Relaxed structures from a DFT study of these cases:
- W on Ga's site with added H near the interface of amorphous HfO2 on amorphous InGa3Zn2O8
- W on Ga's site near the interface of amorphous HfO2 on amorphous InGa3Zn2O8

They can include metastable forms and reference structures, such as a clean host or a free molecule. Learned potentials proposed many of the starting structures, and made any amorphous part.

A periodic cell (Ga29HHf40In10O160WZn20, charge +2), relaxed in r2SCAN:
261
Lattice="11 0 0 0 11 0 0 0 25.96" pbc="T T T"
Ga 0.911 4.837 0.193
O 0.669 1.318 0.354
Ga 1.849 9.356 0.549
O 4.558 5.729 0.727
O 4.304 10.97 0.655
O 0.566 8.057 0.832
O 10.318 5.828 0.941
O 3.48 8.445 0.905
Zn 4.803 1.868 0.987
In 9.782 2.422 1.087
O 7.736 9.947 1.323
Zn 7.323 0.834 1.726
O 1.871 5.496 1.681
O 7.22 5.851 1.715
Zn 7.117 7.96 1.783
In 9.823 9.806 1.829
O 1.076 10.364 1.94
Ga 1.436 1.278 2.118
O 6.263 2.601 2.127
Zn 5.746 4.557 2.061
Ga 4.522 9.755 2.092
O 3.189 2.003 2.171
Ga 0.549 6.767 2.275
O 9.068 7.767 2.341
O 0.631 3.014 2.369
In 3.501 6.745 2.45
O 9.367 0.856 2.483
O 8.955 3.718 2.55
Ga 8.939 5.607 2.528
Zn 2.665 3.816 2.697
O 5.263 8.059 2.842
O 5.796 0.034 2.977
O 1.744 7.849 3.17
O 4.279 4.863 3.367
O 3.374 10.138 3.494
Zn 7.598 2.859 3.592
O 10.632 5.78 3.556
Zn 4.079 0.984 3.695
Ga 1.524 9.659 3.741
Ga 0.188 4.045 3.871
O 10.335 9.634 3.985
O 1.194 0.74 4.085
O 8.231 6.031 4.306
In 10.103 0.764 4.525
In 9.092 7.946 4.491
Ga 6.748 10.608 4.47
O 1.923 4.243 4.569
Ga 5.47 7.838 4.69
O 7.114 8.847 4.707
O 3.518 6.864 4.841
O 8.033 0.911 4.963
O 10.279 2.925 5.024
O 6.681 3.507 5.103
Ga 3.506 5.008 5.147
O 3.715 1.988 5.23
Ga 7.253 5.156 5.535
O 1.621 9.304 5.608
O 5.906 6.378 5.686
O 5.835 0.198 5.972
In 1.934 1.298 6.003
Ga 2.779 8.006 6.049
Zn 5.116 2.868 6.121
O 4.591 8.652 6.35
O 9.738 7.918 6.468
O 10.846 0.31 6.642
Zn 0.041 9.309 6.748
Ga 7.396 1.055 6.753
Ga 10.485 3.39 6.783
O 4.107 4.469 6.837
Ga 4.703 10.341 7.128
O 10.539 5.16 7.196
O 1.115 2.705 7.312
O 7.906 5.199 7.3
O 3.012 0.051 7.396
Zn 5.768 7.22 7.363
O 6.316 2.314 7.577
O 9.129 2.351 7.59
Ga 9.141 6.585 7.574
O 2.085 7.369 7.636
O 8.288 10.752 7.788
Ga 9.867 0.668 8.21
Zn 0.979 5.82 8.15
O 7.417 7.657 8.287
O 5.775 10.442 8.623
In 7.731 3.582 8.669
Ga 4.267 4.59 8.735
O 4.653 6.557 8.815
O 0.409 9.666 8.79
Ga 7.392 9.435 8.879
Ga 2.157 10.344 8.883
Zn 1.754 2.649 9.062
Zn 5.485 1.48 9.178
O 3.764 2.851 9.239
O 10.169 6.843 9.172
Ga 3.033 7.361 9.252
O 3.538 9.201 9.373
O 2.368 5.489 9.532
O 6.043 4.538 9.665
O 1.988 0.813 9.99
O 7.219 1.99 10.043
O 9.876 0.943 10.056
Ga 10.483 8.567 10.068
In 6.322 6.588 10.219
O 8.807 9.414 10.217
O 0.707 3.372 10.547
O 8.846 4.217 10.53
O 6.302 8.774 10.531
Ga 9.551 5.914 10.708
Ga 4.779 9.866 10.678
O 1.963 7.9 10.768
O 4.906 0.688 10.857
Ga 8.257 0.825 11.029
Zn 0.496 0.517 11.103
Ga 1.693 4.774 11.231
O 8.13 6.884 11.236
In 3.404 1.977 11.289
Zn 7.043 3.415 11.469
O 3.311 4.024 11.744
O 0.16 5.957 11.69
O 4.982 6.611 11.843
Ga 7.801 8.761 11.771
In 10.05 3.114 12.034
W 1.021 7.97 12.248
O 0.641 9.819 12.235
O 7.576 10.612 12.248
O 4.23 9.38 12.366
O 8.171 2.049 12.509
Ga 4.562 5.033 12.575
O 10.826 1.297 12.71
O 5.981 3.918 12.915
O 2.625 1.081 12.969
O 2.065 6.418 12.973
Zn 5.424 8.079 13.13
O 1.014 3.726 13.199
O 7.344 8.119 13.441
Zn 10.361 10.569 13.529
O 9.467 4.471 13.589
O 10.467 7.5 13.595
Zn 3.153 10.285 13.596
Hf 0.233 5.457 13.908
Hf 7.213 0.799 14.063
Hf 1.304 1.97 14.195
O 1.832 8.576 14.15
O 4.257 5.228 14.438
Zn 8.024 6.719 14.526
H 10.562 7.87 14.496
O 8.813 10.698 14.67
O 5.417 1.892 14.79
Hf 3.093 6.958 14.805
Hf 5.675 3.904 15.03
O 4.851 7.926 14.984
O 0.487 0.099 15.158
O 10.571 2.473 15.25
O 7.311 5.053 15.332
O 6.083 10.506 15.253
O 8.046 2.119 15.38
O 1.646 5.607 15.381
O 3.114 10.584 15.506
O 2.5 2.615 15.622
O 10.127 5.771 15.641
Hf 9.152 3.952 15.717
Hf 9.689 0.886 16.084
Hf 4.657 0.655 16.288
O 7.841 7.618 16.281
Hf 1.393 9.567 16.258
Hf 6.147 8.776 16.418
O 2.561 7.711 16.639
O 10.898 8.054 16.602
O 5.485 3.994 17.018
O 0.107 3.98 17.132
Hf 0.696 6.184 17.093
Hf 1.958 3.104 17.438
O 10.234 10.363 17.42
O 6.085 1.212 17.642
O 8.462 4.331 17.576
O 5.406 7.238 17.611
Hf 9.123 8.456 17.747
O 4.846 9.847 17.652
Hf 6.866 5.697 17.778
O 7.505 9.697 17.847
O 3.602 1.845 17.907
O 9.461 1.824 17.876
O 2.295 5.007 18.043
O 2.174 10.038 17.962
Hf 3.617 8.146 18.445
O 1.068 1.628 18.507
O 8.226 6.86 18.75
Hf 5.389 2.862 18.793
Hf 10.034 3.635 18.875
O 10.739 5.774 18.878
O 1.634 7.573 19.038
Hf 10.221 0.412 19.198
Hf 6.572 0.027 19.276
Hf 2.778 0.46 19.373
O 6.096 4.844 19.381
O 10.131 8.469 19.524
O 3.822 6.54 19.732
O 7.024 2.138 19.815
O 4.752 0.945 19.997
Hf 1.793 5.688 19.963
O 3.421 9.475 20.074
O 8.487 10.82 20.104
O 0.823 3.858 20.164
O 8.848 4.523 20.212
O 0.858 10.781 20.236
O 9.949 2.078 20.421
O 4.274 3.446 20.408
Hf 9.464 6.479 20.455
Hf 0.922 8.779 20.587
O 6.239 9.771 20.924
O 2.441 1.63 21.092
Hf 4.769 5.343 21.163
O 0.407 6.772 21.292
O 8.121 7.695 21.349
Hf 7.672 3.278 21.351
Hf 0.624 2.306 21.509
O 2.674 5.555 21.764
Hf 8.177 9.639 21.824
Hf 4.453 9.047 21.866
Hf 4.28 2.022 22.007
O 6.661 4.91 21.966
O 5.354 7.183 22.021
O 10.335 9.451 21.956
O 2.346 8.416 22.102
O 9.141 5.652 22.439
O 6.286 2.139 22.512
O 4.287 10.967 22.512
O 4.293 3.976 22.89
O 8.761 2.796 22.967
Hf 7.272 6.676 22.955
O 0.514 3.493 23.089
Hf 1.689 6.758 23.1
O 0.491 0.938 23.195
O 7.244 8.718 23.487
O 8.74 10.76 23.499
Hf 10.737 10.161 23.774
Hf 9.693 4.388 23.894
O 3.212 1.715 24.001
O 0.394 8.205 23.975
O 4.314 8.919 24.011
Hf 7.147 2.189 24.432
O 3.155 6.356 24.406
O 0.356 5.785 24.507
O 5.843 5.957 24.466
Hf 1.31 2.183 24.649
Hf 3.962 10.859 24.551
O 6.11 0.302 24.693
O 8.539 6.555 24.711
Hf 4.19 4.473 24.785
O 1.945 10.289 24.938
O 8.067 3.923 25.076
Hf 7.545 9.957 25.154
O 5.458 2.989 25.404
Hf 10.242 7.354 25.399
Hf 4.681 7.455 25.363
O 10.721 3.486 25.517
O 2.372 3.821 25.46
O 9.655 9.411 25.513
Zn 7.251 5.49 25.814
O 8.255 1.26 25.891
O 6.342 8.376 25.956

A periodic cell (Ga29HHf40In10O160WZn20, charge +2), relaxed in r2SCAN:
261
Lattice="11 0 0 0 11 0 0 0 25.96" pbc="T T T"
O 6.345 8.375 0.001
Ga 0.904 4.83 0.205
O 0.667 1.307 0.345
Ga 1.857 9.333 0.534
O 4.562 5.723 0.72
O 4.309 10.958 0.654
O 0.598 8.015 0.816
O 10.315 5.807 0.946
O 3.491 8.434 0.906
Zn 4.805 1.858 0.981
In 9.776 2.411 1.08
O 7.735 9.938 1.332
Zn 7.321 0.822 1.738
O 1.878 5.481 1.686
O 7.217 5.839 1.722
Zn 7.12 7.947 1.788
In 9.828 9.795 1.823
O 1.078 10.339 1.913
Ga 1.44 1.262 2.105
O 6.258 2.575 2.138
Zn 5.768 4.534 2.091
Ga 4.532 9.739 2.091
O 3.192 1.995 2.162
Ga 0.553 6.747 2.277
O 9.079 7.753 2.317
O 0.638 3.005 2.356
In 3.51 6.734 2.448
O 9.381 0.838 2.464
O 8.934 3.69 2.536
Ga 8.938 5.573 2.525
Zn 2.679 3.806 2.697
O 5.273 8.04 2.847
O 5.801 0.009 2.985
O 1.749 7.823 3.175
O 4.292 4.862 3.368
O 3.374 10.13 3.477
Zn 7.615 2.805 3.609
O 10.628 5.76 3.552
Zn 4.1 0.978 3.676
Ga 1.532 9.631 3.72
Ga 0.213 4.032 3.866
O 1.197 0.706 4.042
O 10.36 9.604 3.966
O 8.226 6.008 4.298
In 10.11 0.743 4.498
In 9.111 7.915 4.469
Ga 6.751 10.58 4.481
O 1.942 4.265 4.554
Ga 5.5 7.797 4.694
O 7.136 8.82 4.698
O 8.028 0.92 4.908
O 3.546 6.874 4.851
O 10.285 2.902 4.989
O 6.67 3.489 5.09
O 3.719 1.937 5.236
Ga 3.523 5.016 5.15
Ga 7.276 5.119 5.544
O 1.686 9.318 5.606
O 5.918 6.332 5.696
O 5.866 0.178 5.994
In 1.969 1.115 5.97
Zn 5.11 2.843 6.123
Ga 2.841 8.019 6.084
O 9.802 7.851 6.42
O 4.656 8.631 6.377
O 10.853 0.234 6.565
Ga 7.428 1.092 6.716
Ga 10.542 3.339 6.747
Zn 0.088 9.238 6.731
O 4.104 4.45 6.84
O 1.146 2.57 7.231
O 10.606 5.095 7.187
Ga 4.77 10.31 7.173
O 7.959 5.153 7.303
Zn 5.801 7.178 7.376
O 3.075 10.998 7.433
O 9.143 2.305 7.508
O 6.351 2.33 7.565
Ga 9.182 6.557 7.557
O 2.191 7.354 7.679
O 8.289 10.714 7.689
Ga 9.875 0.608 8.106
Zn 1.036 5.833 8.114
O 7.47 7.623 8.226
In 7.823 3.543 8.688
Ga 4.278 4.588 8.736
O 0.503 9.581 8.712
O 5.826 10.438 8.687
Ga 7.472 9.39 8.827
Zn 2.007 2.546 8.859
O 4.726 6.512 8.86
Ga 2.219 10.248 8.921
O 10.282 6.811 9.102
Zn 5.485 1.472 9.151
O 3.906 2.821 9.239
Ga 3.098 7.321 9.343
O 3.643 9.163 9.414
O 2.452 5.389 9.489
O 6.114 4.473 9.739
O 9.86 0.903 9.916
O 2.069 0.708 9.989
O 7.251 1.921 9.99
Ga 10.629 8.548 10.053
O 8.911 9.306 10.077
In 6.358 6.541 10.279
O 1.102 3.06 10.507
O 9.056 4.102 10.478
O 6.413 8.75 10.533
Ga 9.673 5.833 10.598
Ga 4.905 9.901 10.668
O 4.958 0.759 10.922
Zn 0.468 1.17 10.922
O 2.168 7.812 10.903
Ga 8.324 0.804 10.973
O 8.233 6.779 11.137
Ga 1.717 4.654 11.166
In 3.321 1.937 11.309
Zn 6.645 3.235 11.353
O 0.267 5.825 11.557
Ga 7.98 8.643 11.674
O 3.309 3.98 11.855
O 5.022 6.592 11.903
O 8.066 10.488 12.242
W 1.054 7.901 12.33
O 0.441 9.881 12.316
In 9.658 3.22 12.361
O 4.542 9.531 12.436
O 7.9 1.994 12.485
O 10.592 1.362 12.629
Ga 4.539 5.035 12.67
H 1.139 10.428 12.725
O 2.421 0.964 12.95
O 5.96 3.892 12.967
O 2.074 6.33 13.039
Zn 5.579 8.072 13.148
O 0.77 3.706 13.178
Zn 9.798 10.657 13.252
O 10.606 7.425 13.391
O 7.502 8.055 13.361
O 9.28 4.73 13.7
Zn 3.369 10.31 13.653
Hf 0.228 5.522 13.932
O 2.048 8.661 13.884
Hf 6.977 1.044 14.15
Hf 1.118 1.934 14.162
O 4.312 5.275 14.522
Zn 8.268 6.783 14.566
O 8.572 0.003 14.811
Hf 3.14 6.971 14.793
O 5.168 1.927 14.851
O 4.879 7.986 14.973
O 10.292 2.485 15.148
Hf 5.799 3.914 15.113
O 0.397 0.126 15.153
O 7.611 2.619 15.213
O 5.98 10.576 15.273
O 1.627 5.669 15.411
O 3.042 10.602 15.526
O 2.247 2.607 15.605
O 7.259 5.281 15.572
O 10.098 5.869 15.693
Hf 9.09 4.07 15.81
Hf 9.726 0.845 16.145
O 7.91 7.856 16.202
Hf 1.337 9.621 16.31
Hf 4.554 0.657 16.372
Hf 6.152 8.841 16.41
O 2.557 7.799 16.596
O 10.915 8.102 16.706
O 0.028 3.966 17.103
O 5.422 4.019 17.069
Hf 0.682 6.253 17.113
Hf 1.888 3.128 17.443
O 10.3 10.382 17.465
O 5.416 7.287 17.605
O 6.04 1.245 17.662
O 8.414 4.32 17.67
O 4.815 9.87 17.682
Hf 6.811 5.713 17.793
Hf 9.103 8.496 17.764
O 9.389 1.817 17.884
O 3.533 1.875 17.914
O 7.497 9.771 17.89
O 2.257 5.024 18.041
O 2.133 10.102 17.982
Hf 3.606 8.171 18.441
O 0.994 1.67 18.538
O 8.22 6.882 18.703
Hf 5.348 2.886 18.821
Hf 10.01 3.646 18.901
O 10.725 5.771 18.884
O 1.621 7.586 19.021
Hf 10.187 0.437 19.25
Hf 6.55 0.062 19.303
Hf 2.738 0.494 19.417
O 6.065 4.85 19.416
O 10.117 8.484 19.558
O 3.814 6.566 19.728
O 6.993 2.154 19.833
O 4.709 0.968 20.008
Hf 1.781 5.699 19.966
O 3.373 9.493 20.078
O 8.464 10.85 20.15
O 0.807 3.874 20.178
O 8.837 4.544 20.238
O 0.829 10.805 20.267
O 9.91 2.106 20.446
O 4.228 3.465 20.429
Hf 9.456 6.502 20.455
Hf 0.916 8.79 20.593
O 6.217 9.791 20.943
O 2.41 1.656 21.122
Hf 4.756 5.361 21.176
O 0.401 6.785 21.286
O 8.088 7.7 21.333
Hf 7.657 3.291 21.363
Hf 0.594 2.334 21.534
O 2.665 5.572 21.765
Hf 8.166 9.64 21.841
Hf 4.43 9.055 21.871
Hf 4.26 2.044 22.032
O 6.648 4.917 21.984
O 5.344 7.197 22.028
O 10.323 9.456 21.97
O 2.331 8.423 22.114
O 9.143 5.679 22.442
O 6.269 2.148 22.52
O 4.256 10.976 22.512
O 4.282 3.993 22.905
O 8.747 2.819 22.98
Hf 7.272 6.679 22.961
O 0.502 3.518 23.101
Hf 1.676 6.76 23.111
O 0.474 0.95 23.204
O 7.269 8.707 23.509
O 8.736 10.765 23.513
Hf 10.733 10.163 23.785
Hf 9.668 4.417 23.921
O 3.205 1.722 24.012
O 0.372 8.2 23.977
O 4.322 8.925 24.008
Hf 7.142 2.185 24.437
O 3.149 6.365 24.408
O 0.352 5.786 24.519
O 5.845 5.96 24.465
Hf 3.956 10.861 24.553
O 6.101 0.298 24.684
Hf 1.3 2.193 24.652
O 8.547 6.502 24.718
Hf 4.184 4.478 24.807
O 1.943 10.272 24.927
O 8.062 3.903 25.111
Hf 7.543 9.967 25.172
O 5.453 2.985 25.406
Hf 10.235 7.35 25.414
Hf 4.686 7.457 25.359
O 10.714 3.48 25.516
O 2.365 3.823 25.466
O 9.657 9.406 25.526
Zn 7.229 5.474 25.825
O 8.243 1.234 25.888

A periodic cell (Ga29HHf40In10O160WZn20, charge +2), relaxed in r2SCAN:
261
Lattice="11 0 0 0 11 0 0 0 25.96" pbc="T T T"
O 6.339 8.381 0.006
Ga 0.905 4.848 0.198
O 0.654 1.314 0.344
Ga 1.845 9.346 0.54
O 4.552 5.733 0.735
O 4.289 10.97 0.66
O 0.591 8.024 0.823
O 3.475 8.443 0.914
Zn 4.791 1.869 0.981
O 10.305 5.822 0.95
In 9.772 2.422 1.081
O 7.721 9.949 1.341
Zn 7.308 0.836 1.728
O 1.861 5.486 1.696
O 7.211 5.845 1.718
Zn 7.109 7.952 1.785
In 9.808 9.81 1.833
O 1.058 10.35 1.926
Ga 1.421 1.268 2.105
O 6.25 2.588 2.132
Zn 5.742 4.547 2.063
Ga 4.512 9.745 2.091
O 3.174 1.994 2.164
Ga 0.538 6.758 2.283
O 9.066 7.763 2.328
O 0.62 3.005 2.37
O 9.362 0.854 2.479
O 8.939 3.703 2.548
Ga 8.93 5.588 2.521
In 3.493 6.732 2.454
Zn 2.651 3.805 2.695
O 5.254 8.045 2.846
O 5.78 0.021 2.973
O 1.73 7.838 3.182
O 4.273 4.835 3.365
O 3.361 10.131 3.488
Zn 7.592 2.834 3.595
O 10.616 5.769 3.563
Zn 4.074 0.978 3.679
Ga 1.514 9.652 3.726
Ga 0.18 4.035 3.873
O 10.323 9.621 3.991
O 1.179 0.72 4.064
O 8.209 6.013 4.297
In 10.087 0.756 4.513
In 9.079 7.924 4.474
Ga 6.733 10.584 4.458
O 1.912 4.235 4.572
Ga 5.471 7.81 4.688
O 7.107 8.826 4.702
O 3.51 6.834 4.825
O 8.013 0.895 4.944
O 10.26 2.905 5.011
O 6.666 3.479 5.101
Ga 3.508 4.979 5.144
O 3.702 1.964 5.224
Ga 7.239 5.127 5.526
O 1.624 9.3 5.598
O 5.886 6.341 5.681
O 5.817 0.17 5.96
In 1.93 1.235 5.98
Ga 2.771 7.986 6.02
Zn 5.106 2.832 6.122
O 4.583 8.617 6.343
O 9.726 7.882 6.446
O 10.829 0.296 6.611
Ga 7.38 1.024 6.736
Zn 0.013 9.292 6.684
Ga 10.48 3.337 6.773
O 4.098 4.432 6.841
Ga 4.696 10.305 7.12
O 10.525 5.112 7.168
O 1.13 2.673 7.275
O 7.892 5.161 7.293
O 3.004 0.008 7.394
Zn 5.733 7.165 7.367
Ga 9.126 6.545 7.544
O 6.31 2.279 7.574
O 9.123 2.313 7.584
O 2.095 7.311 7.603
O 8.276 10.707 7.744
Zn 1.027 5.732 8.031
Ga 9.847 0.62 8.185
O 7.382 7.622 8.268
O 5.772 10.413 8.61
In 7.721 3.543 8.66
Ga 4.239 4.536 8.743
O 0.395 9.631 8.71
O 4.636 6.502 8.834
Ga 7.364 9.396 8.845
Ga 2.156 10.255 8.87
Zn 1.84 2.502 8.982
O 10.149 6.817 9.125
Zn 5.487 1.408 9.183
O 3.81 2.765 9.246
Ga 3.008 7.303 9.236
O 2.375 5.332 9.438
O 3.561 9.144 9.358
O 6.04 4.497 9.699
Ga 10.434 8.549 9.941
O 2.046 0.709 9.988
O 9.852 0.875 10.029
O 7.211 1.943 10.033
In 6.285 6.554 10.249
O 8.766 9.371 10.162
O 0.75 3.098 10.53
O 8.872 4.163 10.501
O 6.279 8.725 10.561
Ga 9.567 5.868 10.656
O 1.937 7.827 10.689
Ga 4.744 9.797 10.727
O 4.936 0.618 10.899
Ga 8.253 0.786 11.026
Zn 0.507 0.716 11.06
Ga 1.65 4.584 11.103
O 8.138 6.834 11.191
In 3.427 1.909 11.305
Zn 6.988 3.377 11.434
O 0.222 5.791 11.569
O 3.298 3.981 11.727
Ga 7.817 8.716 11.757
O 4.862 6.586 11.859
In 9.998 3.114 12.067
W 0.843 8.071 12.116
H 3.012 6.777 12.241
O 0.562 9.851 12.171
O 7.663 10.563 12.273
O 4.219 9.317 12.425
O 8.134 2.034 12.498
Ga 4.546 4.969 12.609
O 10.799 1.306 12.722
O 5.994 3.912 12.922
O 2.27 6.619 12.873
O 2.604 1.049 12.981
O 0.993 3.752 13.164
Zn 5.479 8.047 13.179
O 10.612 7.472 13.327
O 7.4 8.037 13.427
Zn 10.311 10.598 13.546
O 9.446 4.479 13.592
Zn 3.186 10.271 13.684
Hf 0.174 5.512 13.831
Hf 7.216 0.831 14.084
Hf 1.301 1.999 14.197
O 1.966 8.681 14.372
O 4.267 5.26 14.454
Zn 8.204 6.775 14.632
O 8.792 10.722 14.72
O 5.438 1.933 14.808
Hf 3.131 7.059 14.901
O 4.912 7.961 15.041
Hf 5.699 3.954 15.062
O 0.476 0.113 15.152
O 10.572 2.49 15.246
O 1.587 5.719 15.27
O 6.093 10.533 15.271
O 8.054 2.159 15.383
O 7.324 5.09 15.367
O 2.468 2.714 15.605
O 10.056 5.859 15.563
O 3.117 10.721 15.576
Hf 9.162 3.978 15.741
Hf 9.698 0.91 16.105
Hf 4.695 0.706 16.316
O 7.855 7.657 16.346
Hf 1.392 9.58 16.254
Hf 6.182 8.83 16.484
O 2.576 7.671 16.739
O 10.923 8.077 16.725
O 5.48 4.04 17.039
O 0.084 4.043 17.088
Hf 0.683 6.202 17.055
Hf 1.96 3.138 17.437
O 10.246 10.403 17.444
O 8.474 4.376 17.591
O 6.119 1.272 17.67
O 5.427 7.295 17.661
O 4.889 9.911 17.713
Hf 6.877 5.745 17.798
Hf 9.155 8.49 17.799
O 3.61 1.9 17.904
O 9.466 1.872 17.883
O 7.539 9.755 17.881
O 2.272 5.05 18.015
O 2.223 10.037 17.973
O 1.067 1.656 18.487
Hf 3.625 8.196 18.495
Hf 5.4 2.906 18.812
O 8.233 6.892 18.788
Hf 10.046 3.681 18.882
O 10.751 5.819 18.877
O 1.655 7.636 19.122
Hf 10.219 0.454 19.216
Hf 6.575 0.066 19.299
Hf 2.783 0.483 19.361
O 6.109 4.878 19.398
O 10.128 8.503 19.582
O 3.826 6.551 19.735
O 7.028 2.175 19.846
O 4.753 0.982 20.005
Hf 1.798 5.734 19.96
O 0.84 3.886 20.146
O 3.435 9.523 20.119
O 8.494 10.863 20.138
O 8.861 4.551 20.219
O 0.862 10.818 20.232
O 9.962 2.122 20.428
O 4.272 3.479 20.417
Hf 9.474 6.508 20.476
Hf 0.926 8.822 20.635
O 6.249 9.803 20.949
O 2.446 1.655 21.093
Hf 4.764 5.368 21.177
O 0.406 6.79 21.317
Hf 7.682 3.314 21.369
O 8.136 7.722 21.38
Hf 0.637 2.344 21.513
O 2.672 5.583 21.768
Hf 8.186 9.67 21.847
Hf 4.465 9.077 21.891
Hf 4.282 2.045 22.01
O 6.656 4.933 21.983
O 5.357 7.208 22.032
O 10.342 9.496 21.988
O 2.35 8.441 22.138
O 9.133 5.658 22.448
O 6.287 2.166 22.526
O 4.296 10.996 22.53
O 4.285 3.993 22.898
O 8.763 2.811 22.985
Hf 7.271 6.698 22.966
O 0.516 3.523 23.094
Hf 1.683 6.775 23.11
O 0.492 0.962 23.196
O 7.244 8.739 23.507
O 8.739 10.783 23.531
Hf 10.744 10.188 23.806
Hf 9.685 4.407 23.912
O 3.206 1.734 24.014
O 0.374 8.218 23.985
O 4.317 8.94 24.029
Hf 7.145 2.197 24.439
O 3.151 6.367 24.416
O 0.351 5.799 24.52
O 5.837 5.967 24.474
Hf 1.304 2.203 24.65
Hf 3.954 10.879 24.561
O 6.101 0.317 24.71
O 8.536 6.549 24.72
Hf 4.184 4.483 24.794
O 1.933 10.29 24.936
O 8.069 3.921 25.102
Hf 7.539 9.973 25.172
O 5.455 3.001 25.413
Hf 10.233 7.364 25.412
Hf 4.678 7.464 25.368
O 10.72 3.493 25.523
O 2.367 3.834 25.471
O 9.654 9.42 25.543
Zn 7.237 5.49 25.817
O 8.248 1.256 25.899
